Relaxed structures from a DFT study of Zr(NMe2)4 adsorbed on bare Rh(111)

They can include metastable forms and reference structures, such as a clean host or a free molecule. Learned potentials proposed many of the starting structures, and made any amorphous part.

A slab (C8H24N4Rh64Zr), relaxed in r2SCAN+rVV10 with the first 32 atoms held:
101
Lattice="10.7142 0 0 -5.3571 9.2788 0 0 0 30" pbc="T T F"
Rh 0 1.546 5
Rh 2.679 1.546 5
Rh 5.357 1.546 5
Rh 8.036 1.546 5
Rh -1.339 3.866 5
Rh 1.339 3.866 5
Rh 4.018 3.866 5
Rh 6.696 3.866 5
Rh -2.679 6.186 5
Rh 0 6.186 5
Rh 2.679 6.186 5
Rh 5.357 6.186 5
Rh -4.018 8.506 5
Rh -1.339 8.506 5
Rh 1.339 8.506 5
Rh 4.018 8.506 5
Rh 1.339 0.773 7.187
Rh 4.018 0.773 7.187
Rh 6.696 0.773 7.187
Rh 9.375 0.773 7.187
Rh 0 3.093 7.187
Rh 2.679 3.093 7.187
Rh 5.357 3.093 7.187
Rh 8.036 3.093 7.187
Rh -1.339 5.413 7.187
Rh 1.339 5.413 7.187
Rh 4.018 5.413 7.187
Rh 6.696 5.413 7.187
Rh -2.679 7.732 7.187
Rh 0 7.732 7.187
Rh 2.679 7.732 7.187
Rh 5.357 7.732 7.187
Rh 1.337 2.321 9.324
Rh 4.013 2.334 9.32
Rh 6.691 2.321 9.319
Rh 9.372 2.315 9.32
Rh 0.003 4.645 9.322
Rh 8.025 4.646 9.319
Rh 2.685 4.664 9.349
Rh 5.341 4.667 9.349
Rh -1.343 6.962 9.322
Rh 6.665 6.959 9.348
Rh -2.693 9.275 9.319
Rh 0.006 9.275 9.319
Rh 2.688 9.259 9.349
Rh 5.339 9.26 9.346
Rh 1.361 6.961 9.351
Rh 4.011 6.962 9.47
Rh 2.685 1.543 11.474
Rh 5.336 1.548 11.472
Rh 0.004 1.571 11.465
Rh 8.009 1.578 11.462
Rh 1.322 3.85 11.464
Rh 4.013 3.845 11.471
Rh 6.703 3.842 11.462
Rh -1.345 3.867 11.469
Rh -2.659 6.19 11.464
Rh -0.037 6.194 11.464
Rh -4.003 8.522 11.469
Rh -1.352 8.525 11.47
Rh 1.301 8.53 11.475
Rh 5.429 6.141 11.719
Rh 2.604 6.156 11.741
Rh 4.003 8.593 11.708
H -0.178 1.596 13.725
H 1.204 3.956 13.727
H -2.74 6.026 13.746
H -0.007 6.052 13.734
N 2.107 5.875 13.844
N 5.858 5.894 13.824
N 4.009 9.106 13.815
H 8.102 1.532 13.891
H 6.701 3.946 13.899
H 0.749 0.108 13.989
H 2.953 3.936 14.008
H 4.943 3.99 14.029
Zr 3.979 6.95 14.013
H -3.566 7.571 14.009
H 0.852 7.579 14.001
H 1.904 9.266 14.026
C -0.189 0.608 14.237
C 8.173 0.512 14.315
C 2.037 4.474 14.251
C 5.852 4.517 14.322
C -3.603 6.508 14.255
C 0.861 6.519 14.252
H -0.23 0.809 15.316
H 1.838 4.387 15.328
H -3.457 6.37 15.335
H 0.691 6.398 15.331
H 8.217 0.595 15.411
H 5.942 4.512 15.418
H 5.721 7.969 16.035
N 3.894 6.904 16.12
H 2.147 5.884 16.681
C 5.016 7.557 16.764
C 3.005 6.382 17.127
H 5.586 6.862 17.403
H 4.693 8.393 17.406
H 3.512 5.652 17.78
H 2.622 7.18 17.785

A slab (C8H24N4Rh64Zr), relaxed in r2SCAN+rVV10 with the first 32 atoms held:
101
Lattice="10.7142 0 0 -5.3571 9.2788 0 0 0 30" pbc="T T F"
Rh 0 1.546 5
Rh 2.679 1.546 5
Rh 5.357 1.546 5
Rh 8.036 1.546 5
Rh -1.339 3.866 5
Rh 1.339 3.866 5
Rh 4.018 3.866 5
Rh 6.696 3.866 5
Rh -2.679 6.186 5
Rh 0 6.186 5
Rh 2.679 6.186 5
Rh 5.357 6.186 5
Rh -4.018 8.506 5
Rh -1.339 8.506 5
Rh 1.339 8.506 5
Rh 4.018 8.506 5
Rh 1.339 0.773 7.187
Rh 4.018 0.773 7.187
Rh 6.696 0.773 7.187
Rh 9.375 0.773 7.187
Rh 0 3.093 7.187
Rh 2.679 3.093 7.187
Rh 5.357 3.093 7.187
Rh 8.036 3.093 7.187
Rh -1.339 5.413 7.187
Rh 1.339 5.413 7.187
Rh 4.018 5.413 7.187
Rh 6.696 5.413 7.187
Rh -2.679 7.732 7.187
Rh 0 7.732 7.187
Rh 2.679 7.732 7.187
Rh 5.357 7.732 7.187
Rh 0.011 0.002 9.319
Rh 8.017 0.004 9.319
Rh 1.347 2.316 9.335
Rh 6.68 2.315 9.335
Rh 9.37 2.317 9.325
Rh -0.001 4.645 9.322
Rh 2.682 4.629 9.317
Rh 5.348 4.631 9.32
Rh 8.027 4.644 9.325
Rh -4.014 6.972 9.321
Rh -1.343 6.977 9.335
Rh 1.327 6.973 9.318
Rh 4.012 6.962 9.315
Rh 2.695 0.017 9.405
Rh 5.331 0.018 9.411
Rh 4.013 2.298 9.406
Rh 8.051 1.548 11.464
Rh -0.034 1.553 11.464
Rh -1.349 3.874 11.47
Rh 1.316 3.896 11.462
Rh 4.004 3.895 11.473
Rh 6.694 3.889 11.463
Rh -2.697 6.174 11.465
Rh 0.008 6.168 11.462
Rh 2.684 6.196 11.469
Rh 5.334 6.199 11.472
Rh -4.049 8.5 11.471
Rh 1.357 8.493 11.478
Rh 4.012 8.494 11.468
Rh 2.6 1.593 11.74
Rh -1.339 8.438 11.724
Rh 5.405 1.575 11.754
H 8.019 1.705 13.713
H 6.789 3.804 13.719
H -2.522 6.155 13.724
H 0.042 1.698 13.758
N 2.158 1.849 13.838
N -1.351 7.925 13.828
N 5.905 1.875 13.853
H 1.307 3.795 13.891
H -0.074 6.227 13.886
H 0.881 0.164 14.03
H 7.169 0.178 14.016
Zr 4.039 0.798 14.041
H 3.063 3.757 14.042
H 5.043 3.806 14.019
H -3.448 7.641 14.001
H 0.753 7.776 14.047
C -2.51 7.139 14.244
C 0.908 1.228 14.271
C 7.161 1.242 14.25
C 2.152 3.229 14.327
C 5.967 3.278 14.253
C -0.156 7.24 14.324
H 0.761 1.371 15.35
H 7.347 1.382 15.324
H 6.178 3.369 15.328
H -2.467 6.929 15.322
H 2.048 3.24 15.422
H -0.204 7.141 15.418
N 4.139 0.846 16.145
H -3.042 9.055 16.075
H 5.891 1.866 16.689
C 3.022 0.193 16.798
C 5.034 1.374 17.144
H 2.454 0.89 17.437
H -2.007 8.64 17.442
H 5.418 0.581 17.807
H 4.532 2.111 17.792

A slab (C8H24N4Rh64Zr), relaxed in rev-vdW-DF2 with the first 32 atoms held:
101
Lattice="10.7806 0 0 -5.3903 9.3363 0 0 0 30.186" pbc="T T F"
Rh 0 1.556 5.031
Rh 2.696 1.556 5.031
Rh 5.39 1.556 5.031
Rh 8.086 1.556 5.031
Rh -1.347 3.89 5.031
Rh 1.347 3.89 5.031
Rh 4.043 3.89 5.031
Rh 6.737 3.89 5.031
Rh -2.696 6.224 5.031
Rh 0 6.224 5.031
Rh 2.696 6.224 5.031
Rh 5.39 6.224 5.031
Rh -4.043 8.559 5.031
Rh -1.347 8.559 5.031
Rh 1.347 8.559 5.031
Rh 4.043 8.559 5.031
Rh 1.347 0.778 7.232
Rh 4.043 0.778 7.232
Rh 6.737 0.778 7.232
Rh 9.433 0.778 7.232
Rh 0 3.112 7.232
Rh 2.696 3.112 7.232
Rh 5.39 3.112 7.232
Rh 8.086 3.112 7.232
Rh -1.347 5.447 7.232
Rh 1.347 5.447 7.232
Rh 4.043 5.447 7.232
Rh 6.738 5.447 7.232
Rh -2.696 7.78 7.232
Rh 0 7.78 7.232
Rh 2.696 7.78 7.232
Rh 5.39 7.78 7.232
Rh 1.345 2.336 9.382
Rh 4.037 2.348 9.382
Rh 6.73 2.336 9.378
Rh 9.428 2.331 9.378
Rh 0.001 4.674 9.38
Rh 2.7 4.694 9.41
Rh 5.374 4.697 9.411
Rh 8.074 4.675 9.378
Rh -1.353 7.007 9.38
Rh 1.369 7.003 9.412
Rh 6.706 7.002 9.41
Rh -2.71 9.334 9.381
Rh 0.005 9.333 9.381
Rh 2.705 9.318 9.411
Rh 5.371 9.319 9.408
Rh 4.036 7.006 9.536
Rh 0.003 1.583 11.532
Rh 2.699 1.553 11.547
Rh 5.37 1.558 11.546
Rh 8.059 1.59 11.53
Rh -1.354 3.892 11.542
Rh 1.328 3.873 11.531
Rh 4.038 3.871 11.543
Rh 6.746 3.867 11.53
Rh -2.674 6.227 11.532
Rh -0.037 6.23 11.531
Rh -4.03 8.574 11.542
Rh -1.36 8.576 11.544
Rh 1.311 8.582 11.549
Rh 2.62 6.195 11.819
Rh 5.461 6.179 11.798
Rh 4.028 8.646 11.788
H -0.185 1.593 13.834
H 1.228 3.981 13.834
H -2.768 6.078 13.844
H 0.007 6.1 13.816
N 2.129 5.912 13.947
N 5.887 5.935 13.919
N 4.025 9.155 13.912
H 8.145 1.531 13.997
H 6.739 3.981 14.008
H 0.742 0.093 14.097
H 2.99 3.967 14.105
H 4.969 4.021 14.128
Zr 4.003 6.995 14.106
H -3.609 7.628 14.107
H 0.875 7.628 14.119
H 1.908 9.312 14.116
C -0.203 0.598 14.346
C 8.215 0.501 14.416
C 2.067 4.505 14.357
C 5.881 4.555 14.426
C -3.64 6.558 14.356
C 0.876 6.556 14.355
H -0.25 0.793 15.435
H 1.875 4.419 15.444
H -3.497 6.42 15.445
H 0.696 6.419 15.439
H 8.256 0.574 15.521
H 5.964 4.558 15.531
N 3.954 6.971 16.226
H 5.792 8.04 16.186
H 2.183 5.949 16.759
C 5.071 7.612 16.899
C 3.043 6.446 17.22
H 5.631 6.899 17.542
H 4.735 8.441 17.559
H 3.542 5.705 17.882
H 2.652 7.248 17.883

A slab (C8H24N4Rh64Zr), relaxed in vdW-DF2 with the first 32 atoms held:
101
Lattice="11.1738 0 0 -5.5869 9.6768 0 0 0 31.287" pbc="T T F"
Rh 0 1.612 5.214
Rh 2.794 1.612 5.214
Rh 5.587 1.612 5.214
Rh 8.381 1.612 5.214
Rh -1.396 4.032 5.214
Rh 1.396 4.032 5.214
Rh 4.19 4.032 5.214
Rh 6.983 4.032 5.214
Rh -2.794 6.451 5.214
Rh 0 6.451 5.214
Rh 2.794 6.451 5.214
Rh 5.587 6.451 5.214
Rh -4.19 8.871 5.214
Rh -1.396 8.871 5.214
Rh 1.396 8.871 5.214
Rh 4.19 8.871 5.214
Rh 1.396 0.806 7.495
Rh 4.19 0.806 7.495
Rh 6.983 0.806 7.495
Rh 9.777 0.806 7.495
Rh 0 3.226 7.495
Rh 2.794 3.226 7.495
Rh 5.587 3.226 7.495
Rh 8.381 3.226 7.495
Rh -1.396 5.645 7.495
Rh 1.396 5.645 7.495
Rh 4.19 5.645 7.495
Rh 6.983 5.645 7.495
Rh -2.794 8.064 7.495
Rh 0 8.064 7.495
Rh 2.794 8.064 7.495
Rh 5.587 8.064 7.495
Rh 1.396 2.42 9.716
Rh 4.185 2.436 9.72
Rh 6.975 2.42 9.714
Rh 9.773 2.412 9.71
Rh 0.004 4.846 9.711
Rh 8.367 4.846 9.71
Rh -1.402 7.265 9.714
Rh -2.811 9.673 9.719
Rh 0.009 9.672 9.718
Rh 2.804 4.872 9.753
Rh 5.566 4.875 9.756
Rh 1.427 7.259 9.756
Rh 6.942 7.257 9.755
Rh 2.809 9.649 9.756
Rh 5.563 9.652 9.751
Rh 4.183 7.261 9.938
Rh 0.004 1.646 11.937
Rh 8.356 1.65 11.939
Rh 1.374 4.016 11.936
Rh 6.996 4.008 11.941
Rh -2.767 6.451 11.937
Rh -0.038 6.454 11.937
Rh 2.797 1.611 11.968
Rh 5.566 1.614 11.965
Rh -1.401 4.034 11.956
Rh 4.184 4.011 11.959
Rh -4.176 8.888 11.957
Rh -1.408 8.888 11.963
Rh 1.358 8.894 11.964
Rh 2.722 6.423 12.329
Rh 5.662 6.405 12.305
Rh 4.174 8.964 12.296
H -0.216 1.542 14.51
H 1.359 4.205 14.512
N 6.067 6.173 14.526
H -2.973 6.328 14.517
H 0.119 6.348 14.508
N 4.173 9.447 14.52
N 2.249 6.151 14.576
H 0.699 0.047 14.713
H 8.484 1.486 14.659
H 3.108 4.2 14.738
H 5.158 4.247 14.738
H 6.918 4.212 14.667
Zr 4.152 7.25 14.71
H -3.812 7.866 14.719
H 0.985 7.867 14.736
H 2.05 9.62 14.729
C -0.231 0.548 14.981
C 8.544 0.458 15.043
C 2.193 4.725 15.005
C -3.842 6.811 14.987
C 0.985 6.812 15.002
C 6.056 4.777 15.05
H 8.578 0.493 16.141
H -0.27 0.692 16.068
H 2.042 4.653 16.089
H 6.105 4.791 16.148
H -3.739 6.705 16.075
H 0.844 6.717 16.087
N 4.149 7.253 16.865
H 5.999 8.318 16.89
H 2.368 6.223 17.392
C 5.265 7.898 17.579
C 3.214 6.716 17.861
H 5.795 7.183 18.229
H 4.912 8.719 18.223
H 3.706 5.981 18.519
H 2.819 7.513 18.512
